Relaxed structures: InAs0.4375P0.5625/In0.3125Al0.4375Ga0.25As on In0.3125Al0.4375Ga0.25As(001)

Each layer is strained to the substrate's lattice, and an alloy is one quasirandom cell.

Bulk InAs0.4375P0.5625, strained in its (001) plane (7 As, 16 In and 9 P atoms), relaxed in r2SCAN+rVV10:
32
Lattice="8.1925 0 0 0 8.1925 0 0 0 12.336" pbc="T T T"
In 4.104 4.143 0.81
In 4.143 8.146 0.77
In 8.145 8.191 0.818
In 8.187 4.099 0.859
P 2.065 4.114 2.337
P 6.129 4.112 2.338
As 2.064 8.178 2.337
P 6.127 8.177 2.34
In 6.099 2.049 3.809
In 2.096 2.09 3.865
In 2.049 6.105 3.913
In 6.142 6.143 3.857
P 4.12 2.054 5.386
As 8.173 2.053 5.385
P 4.117 6.139 5.385
P 8.171 6.138 5.383
In 4.144 4.098 6.888
In 8.144 4.143 6.936
In 8.15 8.145 6.928
In 4.138 8.191 6.88
As 2.063 4.113 8.455
P 6.127 4.112 8.458
As 2.063 8.175 8.455
P 6.127 8.176 8.457
In 6.142 2.053 9.936
In 2.048 2.048 10.025
In 6.098 6.138 9.984
In 2.096 6.144 10.074
As 4.123 2.059 11.579
As 8.164 2.06 11.577
P 4.124 6.133 11.578
As 8.166 6.134 11.575

Bulk In0.3125Al0.4375Ga0.25As, strained in its (001) plane (7 Al, 16 As, 4 Ga and 5 In atoms), relaxed in r2SCAN+rVV10:
32
Lattice="8.1925 0 0 0 8.1925 0 0 0 11.5815" pbc="T T T"
Al 4.098 4.128 0.723
Al 8.192 4.123 0.726
Ga 0.001 8.154 0.723
Al 4.098 8.159 0.721
As 6.129 0 2.145
As 6.142 4.094 2.121
As 2.05 4.2 2.058
As 2.062 8.09 2.084
In 2.068 2.063 3.548
Al 6.125 2.063 3.547
Ga 2.061 6.129 3.537
Al 6.127 6.128 3.535
As 0.008 6.142 4.867
As 8.094 2.048 4.978
As 4.082 6.049 4.955
As 4.194 2.148 5.068
In 0.008 4.131 6.52
Al 4.088 4.131 6.514
In 0.013 8.156 6.513
In 4.089 8.161 6.508
As 6.044 4.21 7.981
As 2.052 0.004 8.138
As 2.141 4.096 8.054
As 6.147 8.09 8.072
Ga 2.063 2.063 9.499
In 6.13 2.072 9.486
Ga 2.065 6.131 9.49
Al 6.131 6.129 9.478
As 4.114 6.142 10.886
As 8.179 6.124 10.862
As 4.003 2.05 10.998
As 0.091 2.057 10.971

A superlattice of the two layers (12 Al, 33 As, 6 Ga, 30 In and 15 P atoms), relaxed in r2SCAN:
96
Lattice="8.1925 0 0 0 8.1925 0 0 0 35.8733" pbc="T T T"
In 4.153 8.159 0.713
In 8.137 8.172 0.739
In 4.111 4.134 0.756
In 8.18 4.119 0.78
P 2.058 4.112 2.27
P 6.137 4.126 2.29
As 2.058 8.181 2.266
P 6.135 8.164 2.292
In 6.11 2.049 3.76
In 2.089 2.088 3.815
In 6.143 6.144 3.83
In 2.048 6.108 3.86
P 4.12 2.054 5.34
As 8.175 2.052 5.354
P 4.11 6.14 5.351
P 8.178 6.139 5.353
In 4.134 0.002 6.854
In 4.14 4.095 6.861
In 8.149 4.142 6.916
In 8.154 8.145 6.91
As 2.066 4.112 8.446
P 6.126 4.112 8.44
As 2.066 8.175 8.448
P 6.125 8.175 8.442
In 6.14 2.053 9.93
In 2.048 2.048 10.028
In 6.099 6.137 9.982
In 2.098 6.143 10.079
As 4.125 2.06 11.589
As 8.161 2.061 11.585
P 4.128 6.13 11.59
As 8.165 6.132 11.587
In 4.144 8.147 13.124
In 8.143 0.002 13.173
In 4.105 4.14 13.173
In 8.186 4.095 13.22
P 2.063 4.112 14.709
P 6.131 4.102 14.712
As 2.063 8.177 14.698
P 6.126 8.184 14.705
In 6.095 2.043 16.205
In 2.098 2.083 16.242
In 6.146 6.147 16.22
In 2.044 6.11 16.289
As 8.18 2.045 17.795
P 4.109 2.051 17.805
P 4.126 6.139 17.771
P 8.16 6.142 17.782
Al 4.126 4.113 19.056
Al 8.158 4.149 19.1
Ga 8.169 8.135 19.126
Al 4.117 8.173 19.052
As 2.059 4.186 20.387
As 2.078 8.104 20.432
As 6.129 4.1 20.513
As 6.106 8.187 20.539
In 2.07 2.068 21.916
Al 6.12 2.064 21.933
Ga 2.072 6.125 21.883
Al 6.115 6.128 21.929
As 0.019 6.14 23.237
As 4.072 6.047 23.345
As 8.098 2.047 23.359
As 4.188 2.148 23.457
In 0.013 4.133 24.91
Al 4.085 4.13 24.91
In 0.018 8.152 24.903
In 4.084 8.16 24.904
As 6.044 4.213 26.379
As 2.052 0.004 26.545
As 2.143 4.095 26.457
As 6.147 8.089 26.473
Ga 2.065 2.065 27.915
In 6.127 2.076 27.896
Ga 2.066 6.129 27.902
Al 6.127 6.128 27.89
As 4.113 6.14 29.315
As 8.179 6.116 29.275
As 0.091 2.066 29.386
As 4.002 2.052 29.429
Al 0.007 4.126 30.743
Ga 0.003 8.153 30.71
Al 4.097 8.157 30.744
Al 4.092 4.13 30.753
As 6.152 -0.001 32.147
As 6.15 4.095 32.14
As 2.045 4.205 32.11
As 2.042 8.086 32.1
In 2.046 2.047 33.588
Al 6.153 2.056 33.562
Ga 2.032 6.148 33.597
Al 6.159 6.136 33.553
As 4.111 6.137 34.937
As 4.209 2.06 35.044
As 8.178 6.133 34.975
As 8.085 2.062 35.054
